Relaxed crystal structures

CsKTiO3 (C2/c), relaxed in r2SCAN:
{"group": "C2/c", "cell": {"a": 6.36, "b": 12.122, "c": 5.641, "beta": 96.09}, "sites": [["Cs", "4e", 0, 0.2427, 0.25], ["K", "4e", 0, 0.9161, 0.25], ["Ti", "4e", 0, 0.5457, 0.25], ["O", "4e", 0, 0.6915, 0.25], ["O", "8f", 0.1943, 0.4815, 0.4952]]}

Cs2Hf(BO3)2 (R-3m), relaxed in r2SCAN:
{"group": "R-3m", "cell": {"a": 5.35, "c": 21.235}, "sites": [["Cs", "6c", 0, 0, 0.2152], ["Hf", "3a", 0, 0, 0], ["B", "6c", 0, 0, 0.388], ["O", "18h", 0.1489, 0.8511, 0.6104]]}

Cs2Ba(TeO3)2 (R-3m), relaxed in r2SCAN:
{"group": "R-3m", "cell": {"a": 6.444, "c": 21.642}, "sites": [["Cs", "6c", 0, 0, 0.1931], ["Ba", "3a", 0, 0, 0], ["Te", "6c", 0, 0, 0.3792], ["O", "18h", 0.1513, 0.8487, 0.5848]]}
